Relaxed point defects in Hf2CoSi2 (C2/m)

Each is one defect in a periodic cell, named by the atoms that it adds and removes. Nearby atoms may have rearranged, and its site needn't be the most stable one. Unless it was free, the lattice is the bulk crystal's, which may come from another functional.

Lu in place of one Hf atom (Co12Hf23LuSi24, net moment 0.1 μB), relaxed in r2SCAN:
60
Lattice="4.4366 0 -8.1907 14.1447 0 -8.2001 0 -11.6458 0" pbc="T T T"
Hf 14.989 -11.644 -13.096
Hf 14.991 -7.755 -13.107
Hf 14.991 -3.885 -13.107
Hf 12.883 -9.704 -11.481
Hf 12.885 -5.821 -11.472
Hf 12.883 -1.937 -11.48
Si 10.821 -11.644 -11.29
Si 15.683 -9.694 -11.273
Si 10.834 -7.755 -11.276
Si 15.687 -5.82 -11.284
Si 10.834 -3.886 -11.276
Si 15.683 -1.947 -11.273
Hf 14.906 -11.643 -9.643
Hf 10.054 -9.702 -9.636
Hf 14.901 -7.753 -9.636
Hf 10.049 -5.82 -9.63
Hf 14.901 -3.888 -9.636
Hf 10.054 -1.939 -9.636
Co 12.052 -11.644 -9.274
Co 7.203 -9.698 -9.242
Co 12.04 -7.754 -9.243
Co 7.184 -5.821 -9.237
Co 12.04 -3.887 -9.243
Co 7.203 -1.943 -9.242
Si 8.213 -11.643 -8.767
Si 13.05 -9.692 -8.781
Si 8.206 -7.756 -8.765
Si 13.058 -5.821 -8.77
Si 8.206 -3.885 -8.765
Si 13.05 -1.949 -8.78
Si 10.402 -11.643 -7.628
Si 5.55 -9.688 -7.626
Si 10.381 -7.751 -7.623
Si 5.528 -5.821 -7.616
Si 10.381 -3.89 -7.623
Si 5.551 -1.953 -7.626
Co 6.557 -11.644 -7.163
Co 11.382 -9.678 -7.145
Co 6.554 -7.751 -7.144
Co 11.405 -5.821 -7.148
Co 6.553 -3.891 -7.144
Co 11.382 -1.963 -7.145
Hf 8.545 -9.699 -6.755
Hf 3.685 -7.762 -6.752
Hf 8.539 -5.82 -6.755
Hf 3.685 -3.879 -6.752
Hf 8.545 -1.942 -6.755
Lu 3.694 -11.643 -6.734
Si 7.748 -11.644 -5.12
Si 2.884 -9.676 -5.085
Si 7.756 -7.757 -5.109
Si 2.9 -5.821 -5.106
Si 7.756 -3.884 -5.109
Si 2.884 -1.964 -5.085
Hf 5.71 -9.68 -4.908
Hf 5.704 -5.821 -4.914
Hf 5.71 -1.962 -4.908
Hf 3.591 -11.643 -3.272
Hf 3.595 -7.745 -3.27
Hf 3.595 -3.896 -3.27
